Relaxed structures: La2CdPtO6

A uniaxial stress strained La2CdPtO6 along [1-100]. Positive strain is tensile. The atoms and the rest of the lattice relaxed, so that the only stress is the imposed one.

La2CdPtO6 (R-3), relaxed in HSE06 (VASP):
{"group": "R-3", "cell": {"a": 5.912, "c": 13.617}, "sites": [["Cd", "3a", 0, 0, 0], ["La", "6c", 0, 0, 0.2632], ["O", "18f", 0.0355, 0.4148, 0.2521], ["Pt", "3b", 0, 0, 0.5]]}

La2CdPtO6 (R-3), relaxed in PBEsol (Quantum ESPRESSO):
{"group": "R-3", "cell": {"a": 5.915, "c": 13.412}, "sites": [["Cd", "3a", 0, 0, 0], ["La", "6c", 0, 0, 0.2618], ["O", "18f", 0.0333, 0.4137, 0.2524], ["Pt", "3b", 0, 0, 0.5]]}

La2CdPtO6 (R-3), relaxed in r2SCAN (VASP):
{"group": "R-3", "cell": {"a": 5.934, "c": 13.553}, "sites": [["Cd", "3a", 0, 0, 0], ["La", "6c", 0, 0, 0.2605], ["O", "18f", 0.0315, 0.413, 0.2517], ["Pt", "3b", 0, 0, 0.5]]}

La2CdPtO6 (R-3), -2.4% uniaxial strain along [1-100], relaxed in HSE06 (VASP):
{"group": "P-1", "cell": {"a": 5.668, "b": 5.7, "c": 5.79, "alpha": 90.97, "beta": 118.52, "gamma": 118.38}, "sites": [["Cd", "1a", 0, 0, 0], ["La", "2i", 0.4927, 0.2552, 0.7258], ["O", "2i", 0.1403, 0.8188, 0.3485], ["O", "2i", 0.145, 0.3388, 0.3275], ["O", "2i", 0.4556, 0.7146, 0.844], ["Pt", "1g", 0, 0.5, 0.5]]}

La2CdPtO6 (R-3), -2.4% uniaxial strain along [1-100], relaxed in PBEsol (Quantum ESPRESSO):
{"group": "P-1", "cell": {"a": 5.556, "b": 5.663, "c": 5.799, "alpha": 62.48, "beta": 61.48, "gamma": 62.57}, "sites": [["Cd", "1a", 0, 0, 0], ["La", "2i", 0.239, 0.2567, 0.2729], ["O", "2i", 0.1727, 0.344, 0.6824], ["O", "2i", 0.2215, 0.8255, 0.6455], ["O", "2i", 0.3844, 0.7111, 0.1565], ["Pt", "1h", 0.5, 0.5, 0.5]]}

La2CdPtO6 (R-3), -2.4% uniaxial strain along [1-100], relaxed in r2SCAN (VASP):
{"group": "P-1", "cell": {"a": 5.635, "b": 5.706, "c": 5.827, "alpha": 90.82, "beta": 118.8, "gamma": 118.03}, "sites": [["Cd", "1a", 0, 0, 0], ["La", "2i", 0.4904, 0.2545, 0.7276], ["O", "2i", 0.134, 0.8237, 0.3509], ["O", "2i", 0.1434, 0.3422, 0.3197], ["O", "2i", 0.4603, 0.7172, 0.8443], ["Pt", "1g", 0, 0.5, 0.5]]}

La2CdPtO6 (R-3), -1.2% uniaxial strain along [1-100], relaxed in HSE06 (VASP):
{"group": "P-1", "cell": {"a": 5.644, "b": 5.689, "c": 5.716, "alpha": 62.89, "beta": 62.19, "gamma": 62.39}, "sites": [["Cd", "1a", 0, 0, 0], ["La", "2i", 0.2616, 0.2608, 0.2665], ["O", "2i", 0.1624, 0.3663, 0.7079], ["O", "2i", 0.2818, 0.8369, 0.633], ["O", "2i", 0.3712, 0.7129, 0.1635], ["Pt", "1h", 0.5, 0.5, 0.5]]}

La2CdPtO6 (R-3), -1.2% uniaxial strain along [1-100], relaxed in PBEsol (Quantum ESPRESSO):
{"group": "P-1", "cell": {"a": 5.573, "b": 5.643, "c": 5.674, "alpha": 63.54, "beta": 62.93, "gamma": 63.16}, "sites": [["Cd", "1a", 0, 0, 0], ["La", "2i", 0.2591, 0.2595, 0.2658], ["O", "2i", 0.1611, 0.3632, 0.7079], ["O", "2i", 0.2769, 0.8376, 0.6344], ["O", "2i", 0.3712, 0.7136, 0.1614], ["Pt", "1h", 0.5, 0.5, 0.5]]}

La2CdPtO6 (R-3), -1.2% uniaxial strain along [1-100], relaxed in r2SCAN (VASP):
{"group": "P-1", "cell": {"a": 5.627, "b": 5.685, "c": 5.714, "alpha": 63.21, "beta": 62.56, "gamma": 62.77}, "sites": [["Cd", "1a", 0, 0, 0], ["La", "2i", 0.2581, 0.2582, 0.2647], ["O", "2i", 0.1613, 0.3635, 0.7103], ["O", "2i", 0.2749, 0.8376, 0.635], ["O", "2i", 0.3704, 0.7173, 0.1615], ["Pt", "1h", 0.5, 0.5, 0.5]]}

La2CdPtO6 (R-3), +1.2% uniaxial strain along [1-100], relaxed in HSE06 (VASP):
{"group": "P-1", "cell": {"a": 5.644, "b": 5.674, "c": 5.708, "alpha": 63.11, "beta": 63.28, "gamma": 62.52}, "sites": [["Cd", "1a", 0, 0, 0], ["La", "2i", 0.26, 0.2658, 0.2641], ["O", "2i", 0.1615, 0.7113, 0.3665], ["O", "2i", 0.283, 0.6298, 0.8367], ["O", "2i", 0.3706, 0.1625, 0.7083], ["Pt", "1h", 0.5, 0.5, 0.5]]}

La2CdPtO6 (R-3), +1.2% uniaxial strain along [1-100], relaxed in PBEsol (Quantum ESPRESSO):
{"group": "P-1", "cell": {"a": 5.584, "b": 5.614, "c": 5.666, "alpha": 63.76, "beta": 63.95, "gamma": 63.25}, "sites": [["Cd", "1a", 0, 0, 0], ["La", "2i", 0.258, 0.2642, 0.263], ["O", "2i", 0.1603, 0.7139, 0.3645], ["O", "2i", 0.2803, 0.6304, 0.838], ["O", "2i", 0.3687, 0.1608, 0.709], ["Pt", "1h", 0.5, 0.5, 0.5]]}

La2CdPtO6 (R-3), +1.2% uniaxial strain along [1-100], relaxed in r2SCAN (VASP):
{"group": "P-1", "cell": {"a": 5.633, "b": 5.661, "c": 5.704, "alpha": 63.46, "beta": 63.62, "gamma": 62.9}, "sites": [["Cd", "1a", 0, 0, 0], ["La", "2i", 0.2569, 0.2633, 0.2618], ["O", "2i", 0.1604, 0.7154, 0.3643], ["O", "2i", 0.2775, 0.6313, 0.8379], ["O", "2i", 0.3687, 0.1609, 0.7122], ["Pt", "1h", 0.5, 0.5, 0.5]]}

La2CdPtO6 (R-3), +2.4% uniaxial strain along [1-100], relaxed in HSE06 (VASP):
{"group": "P-1", "cell": {"a": 5.609, "b": 5.677, "c": 5.733, "alpha": 63.46, "beta": 63.84, "gamma": 62.24}, "sites": [["Cd", "1a", 0, 0, 0], ["La", "2i", 0.2561, 0.2686, 0.2645], ["O", "2i", 0.1601, 0.7093, 0.3644], ["O", "2i", 0.2769, 0.629, 0.8356], ["O", "2i", 0.3731, 0.1623, 0.705], ["Pt", "1h", 0.5, 0.5, 0.5]]}

La2CdPtO6 (R-3), +2.4% uniaxial strain along [1-100], relaxed in PBEsol (Quantum ESPRESSO):
{"group": "P-1", "cell": {"a": 5.547, "b": 5.609, "c": 5.7, "alpha": 64.11, "beta": 64.46, "gamma": 62.99}, "sites": [["Cd", "1a", 0, 0, 0], ["La", "2i", 0.254, 0.2668, 0.2636], ["O", "2i", 0.1591, 0.7127, 0.3622], ["O", "2i", 0.274, 0.6288, 0.837], ["O", "2i", 0.3706, 0.1605, 0.7052], ["Pt", "1h", 0.5, 0.5, 0.5]]}

La2CdPtO6 (R-3), +2.4% uniaxial strain along [1-100], relaxed in r2SCAN (VASP):
{"group": "P-1", "cell": {"a": 5.599, "b": 5.659, "c": 5.735, "alpha": 63.82, "beta": 64.14, "gamma": 62.63}, "sites": [["Cd", "1a", 0, 0, 0], ["La", "2i", 0.2527, 0.266, 0.2625], ["O", "2i", 0.1594, 0.7132, 0.362], ["O", "2i", 0.2708, 0.6302, 0.8368], ["O", "2i", 0.371, 0.1604, 0.7086], ["Pt", "1h", 0.5, 0.5, 0.5]]}

La2CdPtO6 (R-3), +2.4% uniaxial strain along [1-100], other dimensions held, relaxed in HSE06 (VASP):
{"group": "P-1", "cell": {"a": 5.692, "b": 5.692, "c": 5.729, "alpha": 63.61, "beta": 63.61, "gamma": 62.58}, "sites": [["Cd", "1a", 0, 0, 0], ["La", "2i", 0.2677, 0.263, 0.2655], ["O", "2i", 0.1637, 0.3714, 0.7063], ["O", "2i", 0.2912, 0.8395, 0.6303], ["O", "2i", 0.3713, 0.7114, 0.1625], ["Pt", "1h", 0.5, 0.5, 0.5]]}

La2CdPtO6 (R-3), +2.4% uniaxial strain along [1-100], other dimensions held, relaxed in PBEsol (Quantum ESPRESSO):
{"group": "P-1", "cell": {"a": 5.638, "b": 5.638, "c": 5.676, "alpha": 64.31, "beta": 64.31, "gamma": 63.28}, "sites": [["Cd", "1a", 0, 0, 0], ["La", "2i", 0.266, 0.2614, 0.2639], ["O", "2i", 0.1624, 0.3696, 0.7081], ["O", "2i", 0.2891, 0.8411, 0.6316], ["O", "2i", 0.3704, 0.7132, 0.1608], ["Pt", "1h", 0.5, 0.5, 0.5]]}

La2CdPtO6 (R-3), +2.4% uniaxial strain along [1-100], other dimensions held, relaxed in r2SCAN (VASP):
{"group": "P-1", "cell": {"a": 5.682, "b": 5.682, "c": 5.719, "alpha": 63.99, "beta": 63.99, "gamma": 62.96}, "sites": [["Cd", "1a", 0, 0, 0], ["La", "2i", 0.2653, 0.2599, 0.2628], ["O", "2i", 0.1621, 0.3695, 0.7108], ["O", "2i", 0.2873, 0.8408, 0.6323], ["O", "2i", 0.3696, 0.7165, 0.1611], ["Pt", "1h", 0.5, 0.5, 0.5]]}
